Relaxed crystal structures

CuMnO2 (C2/m), relaxed in r2SCAN:
{"group": "C2/m", "cell": {"a": 5.052, "b": 3.135, "c": 6.022, "beta": 109.1}, "sites": [["Cu", "2a", 0, 0, 0], ["Mn", "2d", 0, 0.5, 0.5], ["O", "4i", 0.1146, 0, 0.3207]]}

CuMn2O4 (R-3m), relaxed in r2SCAN:
{"group": "R-3m", "cell": {"a": 5.821, "c": 14.618}, "sites": [["Mn", "3a", 0, 0, 0], ["Mn", "9d", 0.5, 0, 0.5], ["Cu", "6c", 0, 0, 0.3736], ["O", "6c", 0, 0, 0.2386], ["O", "18h", 0.1514, 0.8486, 0.0945]]}

CuMn2TiO6 (P-1), relaxed in r2SCAN:
{"group": "P-1", "cell": {"a": 5.031, "b": 5.089, "c": 10.089, "alpha": 109.68, "beta": 71.93, "gamma": 121.82}, "sites": [["Mn", "2i", 0.8201, 0.1743, 0.5415], ["Cu", "2i", 0.3298, 0.6695, 0.0267], ["Ti", "2i", 0.9208, 0.0555, 0.228], ["Mn", "2i", 0.5774, 0.3956, 0.2657], ["O", "2i", 0.1962, 0.146, 0.3688], ["O", "2i", 0.8515, 0.4114, 0.3626], ["O", "2i", 0.5848, 0.7861, 0.3697], ["O", "2i", 0.3206, 0.3209, 0.1344], ["O", "2i", 0.6222, 0.029, 0.1445], ["O", "2i", 0.9207, 0.6521, 0.1287]]}
